Relaxed structures: amorphous SiO2/HfO2 with an oxide layer of 75% Tb and 25% W

Each slab has the added oxide between SiO2 below and HfO2 above. Learned potentials melted, quenched and relaxed it. DFT then relaxed only its middle, for up to 12 steps.

A slab (Hf24O111Si24Tb6W2), relaxed in r2SCAN:
167
Lattice="10.5 0 0 0 10.5 0 0 0 30" pbc="T T F"
O 3.506 0.895 5.334
O 6.03 0.002 5.462
O 0.724 1.404 5.485
O 8.492 1.073 5.562
O 3.828 8.836 5.774
Si 4.524 10.298 5.998
Si 2.151 1.126 6.217
Si 9.848 1.529 6.342
O 1.508 7.546 6.335
Si 7.138 0.727 6.407
O 4.62 3.964 6.447
O 7.426 4.479 6.391
O 1.972 4.996 6.544
O 9.909 5.659 6.625
O 9.697 3.078 6.748
Si 2.565 8.672 6.818
O 1.912 10.171 6.939
O 6.497 2.115 6.978
Si 6.124 3.7 7.05
Si 0.924 6.165 7.009
O 2.488 2.455 7.113
Si 3.104 3.962 7.114
Si 8.919 4.444 7.096
O 4.598 0.019 7.636
O 7.571 10.186 7.591
O 9.974 0.565 7.655
O 3.237 8.404 8.292
Si 8.942 10.105 8.473
O 6.092 4.233 8.593
O 3.309 4.565 8.579
O 0.801 6.593 8.578
O 8.658 4.427 8.715
O 9.435 8.549 8.708
Si 4.135 9.627 8.92
Si 7.333 4.216 9.615
Si 10.37 7.513 9.569
O 8.672 0.402 9.841
O 5.435 9.135 9.812
O 3.064 10.369 9.899
O 2.614 2.425 10.088
Si 3.147 3.969 10.061
O 7.024 2.795 10.362
O 9.335 6.608 10.394
O 4.608 3.967 10.748
O 0.704 8.325 10.707
Si 3.26 1.149 10.822
O 7.205 5.271 10.806
O 4.891 1.35 10.903
O 2.099 4.784 10.956
Si 5.627 2.787 11.152
Si 6.112 9.005 11.33
Si 8.118 6.438 11.442
Si 8.538 0.519 11.45
O 7.152 7.743 11.466
O 7.083 10.306 11.772
O 9.862 10.24 11.967
Si 0.307 8.966 12.155
O 8.577 1.877 12.267
O 2.86 1.061 12.399
O 4.98 9.151 12.433
Si 1.866 4.732 12.557
O 5.669 2.839 12.762
O 8.821 5.862 12.819
O 1.113 6.127 12.859
O 1.623 9.41 12.953
O 0.943 3.597 13.249
O 9.964 8.045 13.173
O 3.346 4.491 13.264
Tb 5.165 0.542 13.447
Si 10.174 6.49 13.552
Si 2.131 0.239 13.69
Si 4.766 3.794 13.843
Tb 9.64 2.44 14.048
O 5.833 4.832 14.372
O 1.026 1.126 14.476
O 3.387 10.419 14.645
O 4.189 2.52 14.7
O 10.319 6.152 15.098
O 7.467 2.872 15.301
Tb 2.112 3.403 15.314
O 8.81 0.681 15.447
O 6.036 0.232 15.54
O 3.822 4.859 15.913
O 10.381 3.387 15.982
W 7.289 1.376 16.235
Tb 6.306 4.706 16.461
O 2.218 7.199 16.667
Tb 3.833 0.5 16.785
O 8.273 5.297 16.834
Hf 10.151 5.232 16.876
Tb 0.174 0.576 16.983
O 2.207 2.014 16.959
O 1.953 9.838 17.199
O 5.687 2.202 17.278
O 1.767 4.701 17.349
W 3.309 5.943 17.258
O 5.106 6.598 17.256
O 8.185 1.399 17.83
O 10.143 9.254 18.243
Hf 1.525 8.42 18.498
O 4.359 9.598 18.479
O 0.04 6.763 18.572
Hf 1.756 3.034 18.726
O 3.829 4.43 18.704
O 0.257 1.735 18.843
O 10.33 4.187 18.817
O 7.118 9.205 18.774
O 7.182 6.704 18.872
O 3.295 7.015 18.942
O 7.043 3.792 18.962
Hf 5.471 7.86 19
Hf 5.187 2.793 19.248
Hf 8.796 7.975 19.191
O 3.325 1.718 19.31
Hf 8.93 2.67 19.316
O 5.604 1.149 20.237
O 2.115 9.336 20.203
Hf 3.781 10.411 20.274
Hf 7.11 5.308 20.405
Hf 0.094 5.454 20.448
Hf 3.45 5.525 20.519
O 5.303 6.443 20.49
Hf 7.202 10.381 20.47
O 8.489 1.31 20.563
O 1.87 3.918 20.638
O 8.875 6.457 20.634
O 1.729 6.499 20.795
O 5.325 9.094 20.833
O 5.267 3.938 20.895
O 8.829 3.966 20.895
O 8.69 9.016 20.861
O 0.07 5.035 22.514
O 3.555 5.035 22.514
O 7.059 5.034 22.51
O 0.068 10.286 22.518
O 3.564 10.284 22.522
O 7.067 10.285 22.524
O 0.069 2.508 22.717
O 3.567 2.508 22.715
O 7.071 2.509 22.712
O 0.063 7.76 22.709
O 3.562 7.759 22.715
O 7.064 7.758 22.706
Hf 1.817 3.626 23.003
Hf 5.317 3.624 22.996
Hf 8.82 3.623 22.999
Hf 1.813 8.876 23.003
Hf 5.314 8.876 23.006
Hf 8.815 8.876 23.002
Hf 0.069 1.037 24.106
Hf 3.568 1.039 24.105
Hf 7.069 1.041 24.105
Hf 0.063 6.29 24.099
Hf 3.56 6.286 24.1
Hf 7.062 6.289 24.095
O 1.819 2.188 24.533
O 5.32 2.188 24.525
O 8.818 2.189 24.532
O 1.813 4.996 24.476
O 5.31 4.995 24.465
O 8.813 4.998 24.466
O 1.809 7.439 24.529
O 5.315 7.436 24.527
O 8.81 7.438 24.526
O 1.815 10.245 24.477
O 5.317 10.246 24.479
O 8.822 10.246 24.476

A slab (Hf24O111Si24Tb6W2), relaxed in r2SCAN:
167
Lattice="10.5 0 0 0 10.5 0 0 0 30" pbc="T T F"
O 4.682 3.587 5.476
O 3.889 1.062 5.56
O 7.399 4.626 5.588
O 5.248 6.187 5.553
O 4.439 8.883 5.65
O 2.062 2.992 5.913
O 0.279 1.008 5.992
Si 5.783 4.693 5.971
Si 3.622 2.554 6.199
O 9.86 3.636 6.164
O 8.658 9.953 6.249
O 9.553 6.292 6.322
Si 5.192 7.603 6.348
Si 4.602 10.347 6.357
O 6.201 0.14 6.525
Si 0.587 2.57 6.484
Si 8.778 4.847 6.488
O 6.732 8.081 6.625
O 0.325 8.695 6.759
Si 10.162 10.208 6.79
Si 7.301 9.563 7.027
Si 10.303 7.266 7.413
O 5.727 4.439 7.564
O 4.367 7.405 7.718
O 3.867 2.398 7.819
O 4.069 10.345 7.902
O 8.222 4.952 8.035
O 1.017 6.368 8.029
O 0.714 2.523 8.1
O 10.142 0.188 8.344
O 7.586 9.566 8.63
Si 6.739 4.906 8.721
O 9.318 7.638 8.658
Si 4.22 1.172 8.845
Si 10.347 1.604 9.111
Si 4.479 6.776 9.192
O 8.909 2.288 9.254
O 5.904 6.077 9.41
O 5.649 1.351 9.545
O 3.176 5.861 9.485
Si 1.608 6.343 9.554
Si 8.498 8.637 9.598
O 7.026 3.926 9.999
O 3.143 1.284 10.099
O 4.618 8.095 10.153
O 1.651 7.812 10.261
O 0.584 5.377 10.372
O 0.579 1.294 10.5
Si 8.174 2.923 10.527
O 7.578 7.64 10.493
O 9.391 9.459 10.653
Si 5.903 1.294 11.148
Si 1.993 1.706 11.228
O 7.455 1.722 11.352
O 1.691 3.332 11.444
O 9.335 3.632 11.452
Si 0.375 4.293 11.551
Si 4.818 8.835 11.558
O 5.634 10.247 11.599
Si 2.015 8.015 11.861
O 5.042 2.323 12.055
Si 7.416 7.33 12.051
O 3.331 8.993 12.159
Si 9.722 9.345 12.246
O 2.4 6.605 12.457
O 5.868 7.904 12.472
O 0.707 8.739 12.499
O 2.204 1.103 12.681
O 7.385 5.9 12.726
O 8.556 8.232 12.803
O 9.368 0.08 13.142
O 0.255 4.855 13.062
O 4.451 4.538 13.544
O 6.98 3.019 13.761
W 5.234 2.91 13.878
Tb 8.735 4.406 14.013
Tb 2.258 5.184 14.047
Tb 5.675 6.491 14.357
Tb 7.711 9.894 14.441
O 4.646 1.333 14.481
Tb 2.357 0.82 14.833
O 2.561 3.197 15.163
O 3.629 6.703 15.17
O 7.329 5.423 15.417
O 6.246 8.341 15.366
O 8.019 1.099 15.589
O 9.532 3.212 15.609
O 0.293 0.8 15.695
O 5.303 3.579 15.866
O 1.218 6.119 15.901
O 2.125 8.94 15.907
O 8.724 8.789 16.026
Si 9.43 1.69 16.1
W 2.437 7.224 16.574
Hf 3.486 3.304 16.866
O 3.335 1.391 17.062
Hf 6.706 4.602 17.09
Tb 10.488 9.562 17.124
Hf 7.036 8.329 17.201
O 9.409 1.211 17.7
O 3.576 6.29 17.739
O 6.264 6.454 17.699
O 5.611 9.408 17.974
O 8.292 4.34 18.139
O 1.473 7.796 18.12
O 2.067 3.279 18.355
O 5.043 4.08 18.487
O 8.533 9.275 18.499
O 1.454 10.298 18.797
Hf 2.868 1.231 19.067
O 4.912 1.219 19.35
Hf 4.972 6.339 19.419
Hf 8.693 1.039 19.562
O 3.796 7.94 19.845
Hf 5.243 9.579 19.897
O 7.235 2.475 20.048
O 9.893 2.572 20.004
O 6.534 7.772 19.956
Hf 1.761 8.699 19.98
Hf 1.707 4.11 20.137
Hf 8.617 4.095 20.057
Hf 5.282 3.045 20.231
O 10.428 7.833 20.267
Hf 8.602 8.508 20.312
O 3.13 2.625 20.534
O 6.549 5.023 20.512
O 10.387 5.068 20.546
O 3.3 5.292 20.486
O 3.257 10.269 20.557
O 7.057 10.329 20.562
O 9.882 10.344 20.591
O 1.537 3.912 22.213
O 5.035 3.912 22.212
O 8.531 3.914 22.215
O 1.546 9.162 22.209
O 5.047 9.162 22.213
O 8.542 9.164 22.209
O 1.539 1.192 22.402
O 5.04 1.19 22.41
O 8.539 1.194 22.406
O 1.54 6.441 22.407
O 5.042 6.441 22.409
O 8.541 6.442 22.408
Hf 3.289 0.077 22.692
Hf 6.79 0.077 22.696
Hf 10.289 0.079 22.688
Hf 3.29 5.328 22.693
Hf 6.789 5.327 22.697
Hf 10.289 5.328 22.695
Hf 1.537 2.663 23.796
Hf 5.036 2.665 23.798
Hf 8.536 2.664 23.799
Hf 1.543 7.915 23.794
Hf 5.044 7.915 23.799
Hf 8.543 7.915 23.796
O 3.284 1.52 24.218
O 6.788 1.517 24.224
O 10.289 1.516 24.22
O 3.285 3.962 24.17
O 6.78 3.959 24.173
O 10.282 3.959 24.169
O 3.292 6.771 24.218
O 6.794 6.767 24.224
O 10.293 6.769 24.223
O 3.294 9.213 24.17
O 6.795 9.211 24.172
O 10.292 9.211 24.162

A slab (Hf24O111Si24Tb6W2), relaxed in r2SCAN:
167
Lattice="10.5 0 0 0 10.5 0 0 0 30" pbc="T T F"
O 6.951 3.549 5.447
O 6.337 0.711 5.517
O 4.456 2.57 5.818
O 8.089 6.135 5.773
O 9.718 8.455 5.83
Si 6.037 2.273 5.958
O 7.079 8.586 5.999
O 1.895 8.942 5.981
O 0.237 0.528 6.124
Si 7.242 4.876 6.419
Si 8.378 7.651 6.365
Si 0.393 9.435 6.423
Si 6.135 9.835 6.438
O 2.039 2.406 6.454
O 3.613 6.975 6.508
O 4.548 9.423 6.488
O 5.799 5.492 6.813
Si 3.227 8.515 6.836
O 9.952 2.892 6.945
Si 0.662 1.818 7.03
Si 3.451 2.865 7.073
O 3.433 4.455 7.355
Si 4.321 5.8 7.379
O 6.229 2.314 7.556
O 8.01 4.345 7.764
O 6.647 10.227 7.936
O 8.595 7.397 7.952
O 0.296 9.447 8.036
Si 8.977 3.139 8.228
O 2.76 8.645 8.41
O 3.767 2.085 8.491
Si 6.831 1.205 8.557
O 0.946 1.65 8.641
O 8.358 1.677 8.659
O 4.397 6.359 8.875
Si 1.286 8.733 9.098
Si 9.421 7.211 9.294
O 0.512 7.299 9.274
O 9.917 3.599 9.489
Si 0.472 2.423 9.98
Si 3.459 2.728 10.034
O 6.298 1.224 10.051
O 4.262 4.121 10.13
Si 4.911 5.634 10.257
O 1.891 3.008 10.465
O 6.488 5.547 10.498
O 1.368 9.355 10.564
O 8.778 7.068 10.671
O 3.956 1.544 11.031
O 10.1 1.5 10.981
O 4.222 6.638 11.408
Si 5.509 1.355 11.453
O 8.266 9.973 11.598
Si 9.468 0.484 12.078
O 5.947 2.721 12.203
Si 1.304 9.114 12.198
Tb 7.819 5.912 12.266
O 5.824 0.033 12.354
O 6.396 7.905 12.368
O 0.516 7.692 12.52
Si 7.037 9.46 12.643
O 0.221 10.226 12.718
O 3.624 4.046 12.803
Si 5.074 6.901 12.764
O 5.778 5.383 12.957
O 2.657 9.19 13.002
Si 5.157 3.823 13.132
O 8.321 3.952 13.169
O 8.851 1.336 13.342
O 0.312 3.762 14.057
Si 0.474 7.328 14.114
O 7.668 9.419 14.088
O 4.484 7.252 14.2
W 9.259 2.937 14.275
O 2.534 1.982 14.389
O 9.609 6.479 14.376
Tb 2.43 4.464 14.514
O 1.812 6.563 14.545
O 5.416 3.457 14.659
O 7.185 6.222 14.874
O 0.548 8.653 15.039
Tb 2.862 8.569 15.117
O 0.011 1.41 15.375
Si 8.539 6.514 15.633
Tb 9.209 9.941 15.575
O 8.398 3.112 15.81
W 1.743 1.713 15.896
Tb 5.394 6 16.19
Tb 6.024 2.2 16.287
O 1.506 3.482 16.387
O 3.594 4.82 16.382
O 2.379 0.044 16.455
O 8.571 7.94 16.457
O 7.745 0.645 16.652
O 3.888 7.658 16.941
O 3.714 2.061 16.992
O 8.838 5.596 16.955
O 6.284 4.16 17.129
Hf 2.868 3.94 17.983
O 9.961 9.975 17.972
Hf 7.969 4.096 18.209
O 6.578 6.367 18.23
O 1.471 2.01 18.254
O 1.562 5.796 18.315
O 6.824 2.151 18.442
Hf 8.328 7.35 18.436
Hf 2.985 0.663 18.493
Hf 8.335 0.598 18.587
O 2.187 9.229 18.64
O 7.368 9.203 18.62
Hf 2.989 7.298 18.66
O 9.294 2.614 18.756
O 4 5.408 19.033
O 4.772 0.232 19.282
O 3.824 2.682 19.428
O 8.991 5.422 19.42
O 9.875 7.741 19.647
Hf 0.464 9.428 19.749
Hf 0.386 2.176 19.944
O 4.556 7.772 19.883
Hf 5.621 2.161 19.981
Hf 0.397 5.874 19.957
Hf 5.663 5.946 19.96
Hf 5.95 9.239 20.006
O 6.638 4.076 20.199
O 9.732 0.502 20.25
O 1.828 0.612 20.373
O 1.285 4.015 20.352
O 1.729 7.437 20.45
O 6.983 0.549 20.481
O 7.069 7.474 20.487
O 0.524 2.289 22.08
O 5.773 2.289 22.086
O 0.524 5.79 22.081
O 5.774 5.789 22.087
O 0.525 9.288 22.082
O 5.775 9.288 22.086
O 3.052 2.284 22.282
O 8.3 2.284 22.282
O 3.052 5.784 22.28
O 8.301 5.785 22.281
O 3.053 9.284 22.278
O 8.302 9.283 22.282
Hf 1.94 0.534 22.565
Hf 7.189 0.533 22.571
Hf 1.939 4.034 22.565
Hf 7.188 4.034 22.57
Hf 1.939 7.534 22.564
Hf 7.188 7.534 22.57
Hf 4.525 2.283 23.671
Hf 9.777 2.283 23.666
Hf 4.524 5.783 23.67
Hf 9.776 5.784 23.667
Hf 4.524 9.282 23.669
Hf 9.777 9.282 23.668
O 0.571 0.538 24.038
O 5.82 0.536 24.043
O 0.571 4.035 24.037
O 5.82 4.036 24.044
O 0.572 7.537 24.039
O 5.82 7.537 24.044
O 3.38 0.533 24.093
O 8.632 0.533 24.094
O 3.379 4.035 24.092
O 8.631 4.034 24.092
O 3.379 7.534 24.092
O 8.631 7.533 24.095

A slab (Hf24O111Si24Tb6W2), relaxed in r2SCAN:
167
Lattice="10.5 0 0 0 10.5 0 0 0 30" pbc="T T F"
O 7.549 8.555 5.451
O 9.002 6.321 5.632
O 10.416 8.448 5.587
O 5.518 10.246 5.795
O 6.22 2.295 5.982
Si 8.935 7.883 5.992
O 3.552 1.296 6.092
O 8.865 1.651 6.175
O 2.024 6.709 6.244
O 2.268 9.375 6.204
O 0.997 1.225 6.321
O 8.237 4.099 6.442
O 0.493 4.634 6.39
Si 5.123 1.172 6.472
Si 1.264 8.144 6.491
Si 6.49 9.203 6.529
Si 2.34 0.419 6.726
Si 7.66 2.62 6.694
Si 9.44 5.14 6.66
Si 10.136 1.412 7.145
Si 1.809 5.321 7.111
O 3.163 4.462 7.413
O 5.609 8.139 7.385
O 8.773 8.165 7.6
O 7.305 10.165 7.578
O 9.89 0.076 8.024
O 0.75 8.021 8.04
O 5.156 1.197 8.11
O 9.471 5.821 8.138
O 10.246 2.674 8.174
O 2.434 0.303 8.336
O 7.465 2.416 8.298
Si 8.641 9.618 8.302
O 1.423 5.681 8.664
O 5.323 3.706 8.81
Si 4.047 4.688 8.805
O 4.529 6.225 8.816
Si 0.167 6.698 8.836
Si 5.025 7.752 8.861
Si 6.013 2.256 9.007
O 3.753 8.69 9.277
Si 2.914 10.02 9.67
Si 10.35 2.722 9.814
O 6.239 7.836 9.931
O 8.297 9.545 9.874
O 3.341 4.46 10.214
O 10.102 7.135 10.257
O 1.408 2.791 10.368
O 9.601 4.067 10.377
O 6.135 1.703 10.497
O 1.593 9.609 10.52
O 3.857 0.421 10.627
O 9.698 1.482 10.639
Si 7.19 8.818 10.793
Si 2.242 3.918 11.222
Si 5.234 0.713 11.432
O 6.11 9.764 11.58
O 1.12 5.01 11.697
Si 9.56 7.304 11.765
Si 10.097 4.453 11.889
O 8.078 7.968 11.853
Si 1.29 9.528 12.114
Si 9.826 1.424 12.288
O 9.395 5.821 12.456
O 0.205 8.261 12.452
O 0.627 0.437 12.607
O 2.98 3.609 12.632
O 10.068 3.041 12.723
O 5.068 1.257 12.886
O 2.572 9.025 12.936
O 8.59 0.801 13.056
O 3.501 6.276 13.059
Tb 4.752 8.167 13.505
Si 3.295 4.812 13.731
O 7.055 3.459 13.898
O 6.209 6.378 13.856
Tb 6.781 1.089 14.244
Tb 1.755 7.25 14.277
O 4.625 4.276 14.534
O 5.736 9.652 14.722
W 6.617 4.911 14.773
O 2.137 5.063 14.848
O 10.299 7.776 15.264
O 3.416 8.182 15.315
O 8.318 5.385 15.364
O 8.17 1.109 16.124
Tb 4.195 10.027 16.213
O 5.596 1.461 16.282
Tb 9.392 9.834 16.33
Tb 4.181 3.082 16.383
O 2.709 1.285 16.536
O 6.088 4.63 16.538
Hf 9.268 6.668 16.492
O 7.971 8.18 16.623
O 0.359 8.339 17.618
Hf 7.096 1.452 17.741
O 10.479 0.264 18.056
O 8.095 3.195 18.121
O 10.456 5.881 18.067
O 5.362 9.7 18.125
Hf 1.667 1.416 18.237
O 2.898 3.322 18.172
O 2.598 9.751 18.226
O 7.945 10.105 18.248
O 8.007 6.369 18.267
O 2.561 6.645 18.314
O 5.509 2.991 18.37
O 0.412 3.065 18.381
O 5.525 6.578 18.393
Hf 6.941 8.253 18.503
Hf 6.76 4.73 18.588
Hf 1.547 4.741 18.734
W 1.732 8.232 18.738
O 3.065 1.25 19.718
Hf 9.424 2.998 19.809
Hf 9.386 6.38 19.841
Hf 9.386 10.295 19.787
O 8.24 1.392 19.916
Hf 4.225 2.975 19.892
Hf 4.256 6.539 19.906
O 8.515 8.277 19.866
Hf 4.359 10.068 19.861
O 8.282 4.729 20.132
O 3.076 4.845 20.11
O 0.568 8.171 20.189
O 3.158 8.298 20.157
O 5.493 1.225 20.339
O 0.317 1.286 20.336
O 5.595 4.769 20.297
O 5.714 8.334 20.32
O 0.367 4.827 20.351
O 4.479 3.033 21.973
O 9.731 3.036 21.963
O 4.48 6.53 21.972
O 9.731 6.528 21.962
O 4.484 10.029 21.971
O 9.734 10.028 21.962
O 1.758 3.024 22.165
O 7.005 3.029 22.168
O 1.759 6.524 22.167
O 7.008 6.527 22.168
O 1.761 10.025 22.162
O 7.008 10.027 22.163
Hf 0.649 1.274 22.447
Hf 0.645 4.775 22.45
Hf 0.648 8.274 22.447
Hf 5.896 1.277 22.456
Hf 5.893 4.778 22.458
Hf 5.897 8.278 22.456
Hf 8.485 10.026 23.548
Hf 3.229 3.023 23.557
Hf 8.483 3.028 23.55
Hf 3.23 6.524 23.557
Hf 8.484 6.526 23.551
Hf 3.231 10.024 23.554
O 4.526 1.277 23.928
O 9.778 1.28 23.916
O 4.524 4.778 23.931
O 9.777 4.78 23.924
O 4.526 8.276 23.928
O 9.779 8.276 23.919
O 2.084 1.272 23.978
O 7.339 1.277 23.978
O 2.083 4.772 23.98
O 7.337 4.777 23.981
O 2.084 8.276 23.978
O 7.338 8.279 23.979

A slab (Hf24O111Si24Tb6W2), relaxed in r2SCAN:
167
Lattice="10.5 0 0 0 10.5 0 0 0 29" pbc="T T F"
O 5.884 4.93 5.023
O 6.747 2.186 5.109
O 7.482 9.965 5.175
O 4.007 6.961 5.308
O 6.456 7.503 5.321
O 4.28 2.982 5.472
O 2.08 8.963 5.516
O 2.395 1.121 5.591
O 1.597 6.34 5.645
Si 5.82 3.424 5.679
O 1.711 3.65 5.675
Si 5.43 6.338 5.751
Si 7.099 0.85 5.976
Si 2.645 7.499 5.997
O 8.898 7.745 6.034
Si 7.484 8.54 5.987
Si 2.865 2.581 6.112
O 9.919 5.189 6.095
Si 1.023 4.974 6.286
Si 1.762 10.338 6.346
O 0.201 0.15 6.675
O 5.765 0.5 6.875
Si 9.241 6.435 6.924
O 8.332 1.097 6.996
O 6.34 3.605 7.22
O 5.428 6.012 7.366
O 7.07 8.876 7.535
O 7.943 5.783 7.615
O 2.886 7.628 7.602
O 3.097 2.569 7.711
Si 9.657 0.679 7.806
O 2.472 10.2 7.79
O 1.308 4.886 7.888
Si 6.574 5.019 8.003
O 10.321 6.966 8.045
Si 6.027 9.979 8.126
Si 3.154 8.936 8.524
O 10.076 2.051 8.6
O 4.735 9.194 8.654
Tb 4.916 2.228 8.858
Si 0.398 5.678 8.932
O 9.476 10.036 8.927
O 6.409 0.584 9.207
O 9.747 4.615 9.405
O 6.139 4.687 9.546
Si 9.89 3.052 9.866
O 2.532 8.745 9.966
O 1.323 6.034 10.165
O 3.948 5.795 10.543
O 7.939 8.656 10.547
Si 9.291 9.508 10.453
O 4.341 1.527 10.731
O 8.539 2.69 10.709
O 0.675 2.943 10.872
Si 5.512 5.503 10.92
O 0.094 8.67 10.931
O 6.174 6.945 11.05
Si 2.508 5.989 11.244
Si 1.675 8.717 11.334
O 5.515 9.556 11.423
O 9.141 0.255 11.487
Si 6.691 8.405 11.574
Si 5.236 0.633 11.72
Si 8.275 1.549 11.856
O 6.683 1.388 11.983
O 2.376 4.622 12.127
O 2.202 7.341 12.074
O 5.652 4.536 12.21
Si 1.108 3.561 12.322
O 2.004 9.949 12.27
O 4.374 0.83 13.138
O 10.45 4.394 13.063
O 7.139 8.379 13.074
O 1.886 2.452 13.205
O 8.79 2.132 13.272
O 8.524 6.085 13.506
Tb 3.989 3.382 13.619
Tb 7.303 3.893 13.762
Hf 2.206 0.514 13.887
O 0.162 0.271 14.26
O 7.208 0.408 14.536
O 5.834 2.664 14.598
W 9.809 5.47 14.595
W 8.99 0.579 14.953
O 3.718 5.04 15.019
Hf 5.248 0.592 15.079
O 1 5.929 15.077
Tb 7.159 7.722 15.084
O 3.25 9.948 15.105
O 9.035 4.056 15.321
O 6.389 5.539 15.267
O 3.403 1.991 15.359
O 5.652 9.188 15.668
O 8.891 9.513 15.942
Si 4.988 5.377 16.032
O 9.067 6.593 15.994
O 9.257 1.747 16.235
Tb 2.359 5.774 16.74
O 4.493 6.787 16.761
Tb 3.764 9.068 17.016
O 5.065 0.834 17.121
O 4.715 4.222 17.206
Hf 3.52 2.272 17.375
O 1.922 7.797 17.439
O 2 3.699 17.498
O 2.404 0.632 17.648
O 7.175 7.577 17.599
O 7.296 4.065 17.701
Hf 8.437 5.831 17.788
O 7.698 0.576 17.927
Hf 8.563 9.143 18.035
Hf 8.597 2.52 18.101
O 9.783 4.39 18.227
O 9.581 7.299 18.619
O 10.348 9.678 18.679
O 4.99 9.267 18.936
Hf 6.012 0.588 19.058
O 10.27 2.06 19.063
O 4.863 2.346 19.09
Hf 0.961 7.766 19.145
Hf 1.216 0.565 19.215
Hf 0.972 3.876 19.199
Hf 5.869 4.135 19.183
Hf 5.93 7.473 19.27
O 1.672 5.812 19.402
O 4.851 5.842 19.386
O 7.398 5.84 19.645
O 2.236 2.339 19.736
O 7.368 2.377 19.701
O 7.429 9.246 19.706
O 2.174 9.312 19.758
O 0.961 0.582 21.336
O 6.213 0.579 21.338
O 0.958 4.069 21.346
O 6.208 4.069 21.34
O 0.96 7.568 21.335
O 6.211 7.569 21.333
O 3.486 0.572 21.527
O 8.736 0.575 21.534
O 3.482 4.068 21.54
O 8.733 4.072 21.543
O 3.482 7.566 21.524
O 8.733 7.574 21.531
Hf 2.366 2.319 21.826
Hf 7.618 2.323 21.828
Hf 2.366 5.816 21.825
Hf 7.618 5.821 21.823
Hf 2.37 9.32 21.813
Hf 7.621 9.324 21.821
Hf 4.952 0.569 22.917
Hf 10.205 0.573 22.921
Hf 4.953 4.067 22.923
Hf 10.202 4.071 22.929
Hf 4.951 7.566 22.913
Hf 10.202 7.572 22.918
O 0.994 2.319 23.3
O 6.242 2.321 23.297
O 0.992 5.824 23.297
O 3.804 5.822 23.349
O 6.242 5.821 23.289
O 0.994 9.324 23.28
O 3.803 9.317 23.338
O 6.242 9.32 23.285
O 9.055 9.322 23.349
O 3.803 2.315 23.352
O 9.054 2.322 23.357
O 9.052 5.827 23.351
